Relaxed structures from a DFT study of an adlayer of atomic Cl on Mo(110)

They can include metastable forms and reference structures, such as a clean host or a free molecule. Learned potentials proposed many of the starting structures, and made any amorphous part.

A slab (Cl13Mo64), relaxed in rev-vdW-DF2 with the first 32 atoms held:
77
Lattice="10.9074 0 0 -3.6358 10.2836 0 0 0 22.5" pbc="T T F"
Mo 0 0 6
Mo 2.727 0 6
Mo 5.454 0 6
Mo 8.181 0 6
Mo -0.909 2.571 6
Mo 1.818 2.571 6
Mo 4.545 2.571 6
Mo 7.272 2.571 6
Mo -1.818 5.142 6
Mo 0.909 5.142 6
Mo 3.636 5.142 6
Mo 6.363 5.142 6
Mo -2.727 7.713 6
Mo 0 7.713 6
Mo 2.727 7.713 6
Mo 5.454 7.713 6
Mo 0.909 1.285 8.226
Mo 3.636 1.285 8.226
Mo 6.363 1.285 8.226
Mo 9.089 1.285 8.226
Mo 0 3.856 8.226
Mo 2.727 3.856 8.226
Mo 5.454 3.856 8.226
Mo 8.181 3.856 8.226
Mo -0.909 6.427 8.226
Mo 1.818 6.427 8.226
Mo 4.545 6.427 8.226
Mo 7.272 6.427 8.226
Mo -1.818 8.998 8.226
Mo 0.909 8.998 8.226
Mo 3.636 8.998 8.226
Mo 6.363 8.998 8.226
Mo 1.816 2.573 10.432
Mo 7.29 2.589 10.437
Mo 3.647 5.165 10.437
Mo -0.011 7.689 10.438
Mo 1.82 10.282 10.431
Mo 7.253 10.266 10.438
Mo -0.905 2.579 10.456
Mo 4.551 2.58 10.451
Mo -1.805 5.133 10.492
Mo 0.902 5.135 10.455
Mo 6.367 5.148 10.5
Mo 2.734 7.72 10.456
Mo 5.44 7.722 10.494
Mo 8.176 7.706 10.5
Mo -0.916 10.274 10.451
Mo 4.541 10.275 10.455
Mo 0.988 1.208 12.583
Mo 9.089 1.285 12.564
Mo 6.282 1.363 12.583
Mo 2.826 3.808 12.583
Mo 5.446 3.847 12.614
Mo 1.817 6.426 12.565
Mo 7.27 6.428 12.582
Mo -1.812 9.008 12.614
Mo 0.808 9.049 12.583
Mo 3.635 1.286 12.726
Mo 0.014 3.847 12.735
Mo 3.619 9.011 12.734
Mo 8.197 3.822 12.763
Mo -0.871 6.424 12.763
Mo 4.502 6.43 12.763
Mo 6.345 9.037 12.763
Cl 1.453 2.83 14.397
Cl 2.18 10.028 14.398
Cl 9.504 2.782 14.596
Cl 6.571 2.863 14.577
Cl 4.145 4.58 14.578
Cl 0.544 5.538 14.598
Cl 8.448 5.595 14.581
Cl 3.088 7.319 14.597
Cl 6.092 7.262 14.579
Cl -0.509 8.276 14.577
Cl -2.936 9.992 14.579
Cl 5.038 10.075 14.598
Cl 3.634 1.288 15.184

A slab (Cl13Mo64), relaxed in rev-vdW-DF2 with the first 32 atoms held:
77
Lattice="10.9074 0 0 -3.6358 10.2836 0 0 0 22.5" pbc="T T F"
Mo 0 0 6
Mo 2.727 0 6
Mo 5.454 0 6
Mo 8.181 0 6
Mo -0.909 2.571 6
Mo 1.818 2.571 6
Mo 4.545 2.571 6
Mo 7.272 2.571 6
Mo -1.818 5.142 6
Mo 0.909 5.142 6
Mo 3.636 5.142 6
Mo 6.363 5.142 6
Mo -2.727 7.713 6
Mo 0 7.713 6
Mo 2.727 7.713 6
Mo 5.454 7.713 6
Mo 0.909 1.285 8.226
Mo 3.636 1.285 8.226
Mo 6.363 1.285 8.226
Mo 9.089 1.285 8.226
Mo 0 3.856 8.226
Mo 2.727 3.856 8.226
Mo 5.454 3.856 8.226
Mo 8.181 3.856 8.226
Mo -0.909 6.427 8.226
Mo 1.818 6.427 8.226
Mo 4.545 6.427 8.226
Mo 7.272 6.427 8.226
Mo -1.818 8.998 8.226
Mo 0.909 8.998 8.226
Mo 3.636 8.998 8.226
Mo 6.363 8.998 8.226
Mo 1.816 2.572 10.432
Mo 7.29 2.589 10.437
Mo 3.646 5.165 10.437
Mo -0.011 7.689 10.437
Mo 1.821 10.281 10.432
Mo 7.254 10.266 10.437
Mo -0.905 2.579 10.455
Mo 4.551 2.579 10.451
Mo -1.804 5.132 10.494
Mo 0.902 5.135 10.454
Mo 6.367 5.148 10.5
Mo 2.734 7.719 10.455
Mo 5.441 7.722 10.493
Mo 8.176 7.706 10.5
Mo -0.915 10.274 10.451
Mo 4.541 10.275 10.455
Mo 0.987 1.206 12.583
Mo 9.088 1.285 12.564
Mo 6.284 1.364 12.582
Mo 2.828 3.808 12.583
Mo 5.447 3.846 12.615
Mo 1.818 6.426 12.564
Mo 7.272 6.428 12.582
Mo -1.81 9.008 12.616
Mo 0.81 9.045 12.583
Mo 3.635 1.284 12.727
Mo 0.017 3.845 12.735
Mo 3.621 9.01 12.734
Mo 8.196 3.819 12.763
Mo -0.868 6.425 12.763
Mo 4.504 6.429 12.761
Mo 6.348 9.037 12.763
Cl 1.457 2.827 14.396
Cl 2.182 10.027 14.395
Cl 9.507 2.781 14.596
Cl 6.572 2.862 14.579
Cl 4.146 4.579 14.58
Cl 0.547 5.536 14.597
Cl 8.451 5.593 14.578
Cl 3.091 7.318 14.596
Cl 6.093 7.26 14.578
Cl -0.507 8.275 14.58
Cl -2.935 9.991 14.579
Cl 5.038 10.072 14.599
Cl 3.637 1.283 15.184

A slab (Cl14Mo64), relaxed in rev-vdW-DF2 with the first 32 atoms held:
78
Lattice="10.9074 0 0 -3.6358 10.2836 0 0 0 22.5" pbc="T T F"
Mo 0 0 6
Mo 2.727 0 6
Mo 5.454 0 6
Mo 8.181 0 6
Mo -0.909 2.571 6
Mo 1.818 2.571 6
Mo 4.545 2.571 6
Mo 7.272 2.571 6
Mo -1.818 5.142 6
Mo 0.909 5.142 6
Mo 3.636 5.142 6
Mo 6.363 5.142 6
Mo -2.727 7.713 6
Mo 0 7.713 6
Mo 2.727 7.713 6
Mo 5.454 7.713 6
Mo 0.909 1.285 8.226
Mo 3.636 1.285 8.226
Mo 6.363 1.285 8.226
Mo 9.089 1.285 8.226
Mo 0 3.856 8.226
Mo 2.727 3.856 8.226
Mo 5.454 3.856 8.226
Mo 8.181 3.856 8.226
Mo -0.909 6.427 8.226
Mo 1.818 6.427 8.226
Mo 4.545 6.427 8.226
Mo 7.272 6.427 8.226
Mo -1.818 8.998 8.226
Mo 0.909 8.998 8.226
Mo 3.636 8.998 8.226
Mo 6.363 8.998 8.226
Mo 0.934 5.143 10.428
Mo 3.652 5.131 10.421
Mo -0.015 7.723 10.448
Mo 2.734 7.689 10.428
Mo 2.696 0.03 10.464
Mo 8.166 0 10.466
Mo -0.914 2.584 10.466
Mo 1.802 2.571 10.467
Mo 4.556 2.558 10.461
Mo 7.269 2.573 10.475
Mo 6.379 5.135 10.461
Mo -1.812 5.161 10.455
Mo 5.448 7.727 10.467
Mo 8.141 7.732 10.464
Mo -3.621 10.273 10.481
Mo 1.802 10.272 10.455
Mo 9.144 1.247 12.468
Mo -0.896 6.456 12.518
Mo 0.886 8.977 12.518
Mo 3.643 1.247 12.645
Mo 2.793 3.83 12.598
Mo 4.591 6.374 12.598
Mo 7.31 6.434 12.645
Mo 5.493 3.829 12.708
Mo -0.054 3.904 12.671
Mo 1.844 6.409 12.7
Mo 3.573 9.034 12.671
Mo -1.941 9.085 12.699
Mo 6.193 1.209 12.819
Mo 0.862 1.483 12.823
Mo 8.196 4.042 12.819
Mo 6.161 8.976 12.823
Cl 7.905 2.123 14.28
Cl -2.045 7.37 14.422
Cl -0.359 9.755 14.422
Cl 3.189 5.458 14.457
Cl 0.289 5.603 14.475
Cl 2.086 8.143 14.475
Cl -3.265 10.022 14.545
Cl 2.698 2.361 14.577
Cl 5.945 6.954 14.577
Cl -0.161 2.667 14.806
Cl 4.704 9.546 14.806
Cl 5.463 3.85 15.035
Cl 5.605 0.845 15.205
Cl 8.343 4.718 15.205

A slab (Cl14Mo64), relaxed in rev-vdW-DF2 with the first 32 atoms held:
78
Lattice="10.9074 0 0 -3.6358 10.2836 0 0 0 22.5" pbc="T T F"
Mo 0 0 6
Mo 2.727 0 6
Mo 5.454 0 6
Mo 8.181 0 6
Mo -0.909 2.571 6
Mo 1.818 2.571 6
Mo 4.545 2.571 6
Mo 7.272 2.571 6
Mo -1.818 5.142 6
Mo 0.909 5.142 6
Mo 3.636 5.142 6
Mo 6.363 5.142 6
Mo -2.727 7.713 6
Mo 0 7.713 6
Mo 2.727 7.713 6
Mo 5.454 7.713 6
Mo 0.909 1.285 8.226
Mo 3.636 1.285 8.226
Mo 6.363 1.285 8.226
Mo 9.089 1.285 8.226
Mo 0 3.856 8.226
Mo 2.727 3.856 8.226
Mo 5.454 3.856 8.226
Mo 8.181 3.856 8.226
Mo -0.909 6.427 8.226
Mo 1.818 6.427 8.226
Mo 4.545 6.427 8.226
Mo 7.272 6.427 8.226
Mo -1.818 8.998 8.226
Mo 0.909 8.998 8.226
Mo 3.636 8.998 8.226
Mo 6.363 8.998 8.226
Mo 5.466 0.019 10.406
Mo 6.348 5.125 10.448
Mo 3.649 5.16 10.407
Mo 4.53 10.266 10.449
Mo 2.715 0.001 10.492
Mo -0.895 2.544 10.453
Mo 1.789 2.564 10.466
Mo 4.554 2.606 10.485
Mo 7.247 2.578 10.454
Mo -1.808 5.14 10.453
Mo 0.897 5.143 10.491
Mo -2.713 7.687 10.453
Mo -0.029 7.706 10.466
Mo 2.736 7.747 10.484
Mo 5.428 7.72 10.455
Mo -3.626 10.282 10.453
Mo 1.018 9.12 12.549
Mo 6.313 1.228 12.633
Mo 9.033 1.225 12.625
Mo 3.644 1.452 12.569
Mo 8.146 3.799 12.559
Mo 2.835 3.979 12.55
Mo 4.495 6.371 12.634
Mo 7.215 6.367 12.624
Mo 1.826 6.594 12.569
Mo 6.328 8.94 12.56
Mo -0.04 3.833 12.656
Mo -1.858 8.974 12.655
Mo 0.889 1.081 12.791
Mo -0.928 6.222 12.791
Mo 5.642 3.789 13.343
Mo 3.823 8.929 13.344
Cl 4.718 0.399 14.446
Cl 2.344 2.475 14.361
Cl 2.899 5.541 14.446
Cl 0.525 7.617 14.361
Cl 7.626 0.805 14.589
Cl -0.544 1.902 14.559
Cl 5.808 5.946 14.59
Cl -2.364 7.043 14.558
Cl -0.175 4.857 14.845
Cl -1.993 10 14.844
Cl 7.805 3.76 14.912
Cl 5.986 8.906 14.913
Cl 4.885 3.206 15.571
Cl 3.067 8.346 15.572

A slab (Cl14Mo64), relaxed in rev-vdW-DF2 with the first 32 atoms held:
78
Lattice="10.9074 0 0 -3.6358 10.2836 0 0 0 22.5" pbc="T T F"
Mo 0 0 6
Mo 2.727 0 6
Mo 5.454 0 6
Mo 8.181 0 6
Mo -0.909 2.571 6
Mo 1.818 2.571 6
Mo 4.545 2.571 6
Mo 7.272 2.571 6
Mo -1.818 5.142 6
Mo 0.909 5.142 6
Mo 3.636 5.142 6
Mo 6.363 5.142 6
Mo -2.727 7.713 6
Mo 0 7.713 6
Mo 2.727 7.713 6
Mo 5.454 7.713 6
Mo 0.909 1.285 8.226
Mo 3.636 1.285 8.226
Mo 6.363 1.285 8.226
Mo 9.089 1.285 8.226
Mo 0 3.856 8.226
Mo 2.727 3.856 8.226
Mo 5.454 3.856 8.226
Mo 8.181 3.856 8.226
Mo -0.909 6.427 8.226
Mo 1.818 6.427 8.226
Mo 4.545 6.427 8.226
Mo 7.272 6.427 8.226
Mo -1.818 8.998 8.226
Mo 0.909 8.998 8.226
Mo 3.636 8.998 8.226
Mo 6.363 8.998 8.226
Mo 2.747 0.007 10.445
Mo 4.544 2.579 10.435
Mo 0.899 5.132 10.435
Mo 3.628 5.126 10.424
Mo 9.053 5.138 10.448
Mo 0.018 7.734 10.397
Mo 2.719 7.709 10.448
Mo 8.163 7.721 10.419
Mo 10.879 0.033 10.47
Mo 1.819 2.546 10.45
Mo -0.893 2.564 10.509
Mo 7.284 2.58 10.5
Mo 6.346 5.132 10.48
Mo 5.457 7.72 10.483
Mo 1.851 10.275 10.484
Mo 4.583 10.276 10.506
Mo -1.851 9.055 12.448
Mo 6.373 1.281 12.545
Mo -0.878 6.489 12.516
Mo -0.001 3.945 12.561
Mo 2.683 3.856 12.582
Mo 4.418 6.375 12.649
Mo 7.219 6.483 12.648
Mo 3.68 1.211 12.661
Mo 5.419 3.825 12.738
Mo 1.772 6.436 12.657
Mo 3.638 8.891 12.668
Mo 1.033 1.317 12.838
Mo 9.153 1.381 12.816
Mo 8.211 3.804 12.812
Mo 6.522 8.945 12.762
Mo 1.024 8.964 12.887
Cl 7.557 0.261 14.332
Cl -0.788 8.067 14.348
Cl -1.105 5.101 14.428
Cl 5.211 2.079 14.522
Cl 1.199 3.19 14.516
Cl 3.968 4.703 14.492
Cl 6.84 4.824 14.521
Cl 10.473 0.334 14.59
Cl 4.345 7.714 14.685
Cl 2.531 0.691 14.768
Cl 7.296 7.691 14.821
Cl 8.717 2.627 15.029
Cl 1.59 6.276 15.029
Cl 1.559 9.361 15.249

A slab (Cl14Mo64), relaxed in rev-vdW-DF2 with the first 32 atoms held:
78
Lattice="10.9074 0 0 -3.6358 10.2836 0 0 0 22.5" pbc="T T F"
Mo 0 0 6
Mo 2.727 0 6
Mo 5.454 0 6
Mo 8.181 0 6
Mo -0.909 2.571 6
Mo 1.818 2.571 6
Mo 4.545 2.571 6
Mo 7.272 2.571 6
Mo -1.818 5.142 6
Mo 0.909 5.142 6
Mo 3.636 5.142 6
Mo 6.363 5.142 6
Mo -2.727 7.713 6
Mo 0 7.713 6
Mo 2.727 7.713 6
Mo 5.454 7.713 6
Mo 0.909 1.285 8.226
Mo 3.636 1.285 8.226
Mo 6.363 1.285 8.226
Mo 9.089 1.285 8.226
Mo 0 3.856 8.226
Mo 2.727 3.856 8.226
Mo 5.454 3.856 8.226
Mo 8.181 3.856 8.226
Mo -0.909 6.427 8.226
Mo 1.818 6.427 8.226
Mo 4.545 6.427 8.226
Mo 7.272 6.427 8.226
Mo -1.818 8.998 8.226
Mo 0.909 8.998 8.226
Mo 3.636 8.998 8.226
Mo 6.363 8.998 8.226
Mo 7.283 2.579 10.449
Mo 0.937 5.142 10.439
Mo 3.651 5.135 10.422
Mo 2.73 7.696 10.424
Mo 2.701 0.039 10.499
Mo -0.907 2.586 10.455
Mo 1.82 2.566 10.483
Mo 4.544 2.558 10.474
Mo 6.377 5.13 10.456
Mo -1.814 5.154 10.454
Mo -0.019 7.72 10.451
Mo 5.446 7.73 10.454
Mo 8.138 7.728 10.453
Mo -3.614 10.275 10.479
Mo 1.794 10.278 10.464
Mo 4.546 10.277 10.459
Mo 9.184 1.249 12.452
Mo -0.911 6.437 12.521
Mo 0.857 8.966 12.514
Mo 2.808 3.82 12.618
Mo 4.572 6.4 12.594
Mo 7.31 6.426 12.616
Mo 6.317 1.278 12.655
Mo -0.071 3.883 12.658
Mo 5.516 3.879 12.69
Mo 1.844 6.425 12.696
Mo -1.997 9.049 12.674
Mo 3.551 9.022 12.679
Mo 3.779 1.314 12.825
Mo 0.926 1.483 12.819
Mo 6.108 8.941 12.842
Mo 8.187 4 12.88
Cl 7.929 2.037 14.307
Cl -2.073 7.329 14.423
Cl -0.459 9.697 14.42
Cl 3.197 5.484 14.451
Cl 0.295 5.584 14.457
Cl 2.033 8.162 14.499
Cl -3.324 10.012 14.512
Cl 2.644 2.411 14.647
Cl 5.954 6.958 14.556
Cl -0.168 2.652 14.79
Cl 5.368 1.001 14.888
Cl 4.638 9.496 14.865
Cl 5.503 3.931 15.036
Cl 8.396 4.659 15.244

A slab (Cl16Mo64), relaxed in rev-vdW-DF2 with the first 32 atoms held:
80
Lattice="10.9074 0 0 -3.6358 10.2836 0 0 0 22.5" pbc="T T F"
Mo 0 0 6
Mo 2.727 0 6
Mo 5.454 0 6
Mo 8.181 0 6
Mo -0.909 2.571 6
Mo 1.818 2.571 6
Mo 4.545 2.571 6
Mo 7.272 2.571 6
Mo -1.818 5.142 6
Mo 0.909 5.142 6
Mo 3.636 5.142 6
Mo 6.363 5.142 6
Mo -2.727 7.713 6
Mo 0 7.713 6
Mo 2.727 7.713 6
Mo 5.454 7.713 6
Mo 0.909 1.285 8.226
Mo 3.636 1.285 8.226
Mo 6.363 1.285 8.226
Mo 9.089 1.285 8.226
Mo 0 3.856 8.226
Mo 2.727 3.856 8.226
Mo 5.454 3.856 8.226
Mo 8.181 3.856 8.226
Mo -0.909 6.427 8.226
Mo 1.818 6.427 8.226
Mo 4.545 6.427 8.226
Mo 7.272 6.427 8.226
Mo -1.818 8.998 8.226
Mo 0.909 8.998 8.226
Mo 3.636 8.998 8.226
Mo 6.363 8.998 8.226
Mo 0.906 5.121 10.441
Mo 3.633 5.122 10.441
Mo 6.359 5.122 10.44
Mo 9.086 5.121 10.44
Mo -0.912 10.264 10.441
Mo 1.815 10.263 10.441
Mo 4.541 10.263 10.441
Mo 7.268 10.264 10.441
Mo 1.795 2.599 10.479
Mo 4.521 2.599 10.478
Mo 7.248 2.6 10.479
Mo 9.976 2.599 10.478
Mo -0.023 7.741 10.479
Mo 2.704 7.741 10.478
Mo 5.431 7.741 10.477
Mo 8.158 7.741 10.478
Mo 0.934 1.304 12.542
Mo 3.662 1.305 12.542
Mo 6.387 1.305 12.542
Mo 9.115 1.304 12.541
Mo -0.883 6.446 12.541
Mo 1.843 6.446 12.542
Mo 4.571 6.448 12.542
Mo 7.296 6.446 12.541
Mo -0.129 3.983 12.858
Mo 2.597 3.984 12.861
Mo 5.322 3.982 12.863
Mo 8.048 3.982 12.86
Mo -1.947 9.125 12.859
Mo 0.777 9.124 12.86
Mo 3.506 9.124 12.861
Mo 6.23 9.124 12.86
Cl -0.389 2.015 14.387
Cl 2.338 2.013 14.389
Cl 5.065 2.014 14.39
Cl 7.792 2.013 14.388
Cl -2.207 7.157 14.387
Cl 0.52 7.155 14.388
Cl 3.248 7.156 14.388
Cl 5.974 7.155 14.389
Cl -1.516 4.499 14.882
Cl 1.21 4.497 14.888
Cl 3.936 4.499 14.889
Cl 6.664 4.498 14.888
Cl -3.334 9.642 14.883
Cl -0.608 9.639 14.889
Cl 2.12 9.64 14.885
Cl 4.846 9.639 14.889

A slab (Cl16Mo64), relaxed in rev-vdW-DF2 with the first 32 atoms held:
80
Lattice="10.9074 0 0 -3.6358 10.2836 0 0 0 22.5" pbc="T T F"
Mo 0 0 6
Mo 2.727 0 6
Mo 5.454 0 6
Mo 8.181 0 6
Mo -0.909 2.571 6
Mo 1.818 2.571 6
Mo 4.545 2.571 6
Mo 7.272 2.571 6
Mo -1.818 5.142 6
Mo 0.909 5.142 6
Mo 3.636 5.142 6
Mo 6.363 5.142 6
Mo -2.727 7.713 6
Mo 0 7.713 6
Mo 2.727 7.713 6
Mo 5.454 7.713 6
Mo 0.909 1.285 8.226
Mo 3.636 1.285 8.226
Mo 6.363 1.285 8.226
Mo 9.089 1.285 8.226
Mo 0 3.856 8.226
Mo 2.727 3.856 8.226
Mo 5.454 3.856 8.226
Mo 8.181 3.856 8.226
Mo -0.909 6.427 8.226
Mo 1.818 6.427 8.226
Mo 4.545 6.427 8.226
Mo 7.272 6.427 8.226
Mo -1.818 8.998 8.226
Mo 0.909 8.998 8.226
Mo 3.636 8.998 8.226
Mo 6.363 8.998 8.226
Mo 5.45 0.003 10.442
Mo 10.904 0.003 10.442
Mo 3.632 5.145 10.442
Mo 9.086 5.144 10.442
Mo 2.741 0.003 10.466
Mo 8.195 0.003 10.466
Mo 1.837 2.557 10.453
Mo 4.547 2.557 10.466
Mo 7.291 2.557 10.453
Mo 10.001 2.556 10.466
Mo 0.923 5.145 10.466
Mo 6.377 5.144 10.466
Mo 0.019 7.699 10.453
Mo 2.729 7.699 10.466
Mo 5.473 7.699 10.453
Mo 8.183 7.698 10.466
Mo 0.988 1.301 12.599
Mo 6.442 1.3 12.599
Mo 2.739 3.777 12.598
Mo 8.193 3.776 12.599
Mo -0.007 3.862 12.646
Mo 5.447 3.861 12.645
Mo -0.829 6.442 12.599
Mo 4.624 6.443 12.598
Mo 0.922 8.918 12.599
Mo 6.375 8.919 12.598
Mo -1.825 9.003 12.646
Mo 3.628 9.003 12.645
Mo 3.886 1.109 12.941
Mo 9.339 1.109 12.941
Mo 2.068 6.251 12.942
Mo 7.521 6.251 12.94
Cl 1.291 2.943 14.416
Cl 6.744 2.944 14.417
Cl -0.528 8.086 14.418
Cl 4.927 8.086 14.417
Cl 2.132 0.369 14.486
Cl 7.585 0.369 14.487
Cl 3.998 3.009 14.487
Cl 9.452 3.009 14.488
Cl 0.314 5.511 14.489
Cl 5.768 5.511 14.486
Cl 2.18 8.151 14.488
Cl 7.634 8.151 14.486
Cl 4.819 0.449 15.423
Cl 10.275 0.447 15.423
Cl 3.003 5.589 15.423
Cl 8.456 5.591 15.424

A slab (Cl16Mo64), relaxed in rev-vdW-DF2 with the first 32 atoms held:
80
Lattice="10.9074 0 0 -3.6358 10.2836 0 0 0 22.5" pbc="T T F"
Mo 0 0 6
Mo 2.727 0 6
Mo 5.454 0 6
Mo 8.181 0 6
Mo -0.909 2.571 6
Mo 1.818 2.571 6
Mo 4.545 2.571 6
Mo 7.272 2.571 6
Mo -1.818 5.142 6
Mo 0.909 5.142 6
Mo 3.636 5.142 6
Mo 6.363 5.142 6
Mo -2.727 7.713 6
Mo 0 7.713 6
Mo 2.727 7.713 6
Mo 5.454 7.713 6
Mo 0.909 1.285 8.226
Mo 3.636 1.285 8.226
Mo 6.363 1.285 8.226
Mo 9.089 1.285 8.226
Mo 0 3.856 8.226
Mo 2.727 3.856 8.226
Mo 5.454 3.856 8.226
Mo 8.181 3.856 8.226
Mo -0.909 6.427 8.226
Mo 1.818 6.427 8.226
Mo 4.545 6.427 8.226
Mo 7.272 6.427 8.226
Mo -1.818 8.998 8.226
Mo 0.909 8.998 8.226
Mo 3.636 8.998 8.226
Mo 6.363 8.998 8.226
Mo 1.753 2.553 10.411
Mo 4.48 2.553 10.411
Mo 7.207 2.553 10.411
Mo 9.934 2.553 10.411
Mo 0.001 0.002 10.456
Mo 2.729 0.003 10.456
Mo 5.455 0.003 10.456
Mo 8.183 0.003 10.456
Mo 0.869 5.172 10.502
Mo 3.597 5.171 10.499
Mo 6.323 5.172 10.502
Mo 9.05 5.171 10.499
Mo -2.659 7.693 10.466
Mo 0.069 7.694 10.466
Mo 2.795 7.694 10.466
Mo 5.523 7.694 10.467
Mo -0.429 3.767 12.592
Mo 2.299 3.767 12.593
Mo 5.025 3.768 12.592
Mo 7.752 3.766 12.593
Mo -1.654 9.054 12.581
Mo 1.074 9.052 12.582
Mo 3.8 9.055 12.581
Mo 6.528 9.051 12.582
Mo 0.8 1.344 12.731
Mo 3.53 1.343 12.73
Mo 6.254 1.343 12.731
Mo 8.983 1.343 12.73
Mo -0.608 6.634 12.879
Mo 2.133 6.623 12.884
Mo 4.845 6.634 12.879
Mo 7.586 6.623 12.885
Cl 0.902 4.946 14.228
Cl 3.629 4.945 14.231
Cl 6.356 4.944 14.228
Cl 9.083 4.945 14.229
Cl -2.933 9.879 14.434
Cl -0.206 9.883 14.431
Cl 2.521 9.88 14.434
Cl 5.247 9.883 14.432
Cl -0.518 2.273 14.635
Cl 2.209 2.271 14.632
Cl 4.936 2.272 14.635
Cl 7.662 2.271 14.633
Cl -0.572 7.249 15.261
Cl 2.155 7.243 15.273
Cl 4.882 7.248 15.261
Cl 7.609 7.242 15.273

A slab (Cl16Mo64), relaxed in rev-vdW-DF2 with the first 32 atoms held:
80
Lattice="10.9074 0 0 -3.6358 10.2836 0 0 0 22.5" pbc="T T F"
Mo 0 0 6
Mo 2.727 0 6
Mo 5.454 0 6
Mo 8.181 0 6
Mo -0.909 2.571 6
Mo 1.818 2.571 6
Mo 4.545 2.571 6
Mo 7.272 2.571 6
Mo -1.818 5.142 6
Mo 0.909 5.142 6
Mo 3.636 5.142 6
Mo 6.363 5.142 6
Mo -2.727 7.713 6
Mo 0 7.713 6
Mo 2.727 7.713 6
Mo 5.454 7.713 6
Mo 0.909 1.285 8.226
Mo 3.636 1.285 8.226
Mo 6.363 1.285 8.226
Mo 9.089 1.285 8.226
Mo 0 3.856 8.226
Mo 2.727 3.856 8.226
Mo 5.454 3.856 8.226
Mo 8.181 3.856 8.226
Mo -0.909 6.427 8.226
Mo 1.818 6.427 8.226
Mo 4.545 6.427 8.226
Mo 7.272 6.427 8.226
Mo -1.818 8.998 8.226
Mo 0.909 8.998 8.226
Mo 3.636 8.998 8.226
Mo 6.363 8.998 8.226
Mo 10.905 0.002 10.422
Mo 2.763 7.723 10.431
Mo 5.456 7.71 10.422
Mo -0.945 10.273 10.431
Mo 5.453 0.014 10.452
Mo 8.167 0.022 10.454
Mo -0.905 2.578 10.476
Mo 1.808 2.577 10.476
Mo 4.584 2.573 10.471
Mo 7.257 2.571 10.471
Mo -1.803 5.142 10.471
Mo 0.869 5.14 10.471
Mo 3.646 5.136 10.476
Mo 6.359 5.135 10.476
Mo -2.713 7.691 10.454
Mo 0.001 7.699 10.452
Mo 3.628 1.267 12.549
Mo 1.826 6.446 12.549
Mo 0.909 8.998 12.509
Mo 2.727 3.856 12.575
Mo 8.181 3.856 12.605
Mo -1.767 8.972 12.632
Mo 3.584 9.024 12.632
Mo 6.363 8.998 12.575
Mo 0.806 1.277 12.708
Mo 9.044 1.254 12.693
Mo 4.647 6.436 12.708
Mo 7.317 6.459 12.694
Mo 0.057 3.745 12.795
Mo 5.396 3.968 12.795
Mo 6.399 1.204 12.933
Mo -0.946 6.509 12.932
Cl 2.089 8.029 14.364
Cl -0.271 9.968 14.364
Cl 3.79 2.698 14.462
Cl 6.837 3.221 14.535
Cl -1.383 4.492 14.535
Cl 1.664 5.014 14.462
Cl 4.972 8.367 14.463
Cl -3.154 9.629 14.463
Cl 0.809 2.322 14.819
Cl 4.644 5.391 14.819
Cl 9.018 1.189 15.02
Cl 7.343 6.524 15.02
Cl 6.071 0.507 15.183
Cl -0.617 7.205 15.182
Cl 2.165 0.8 16.786
Cl 3.29 6.913 16.786
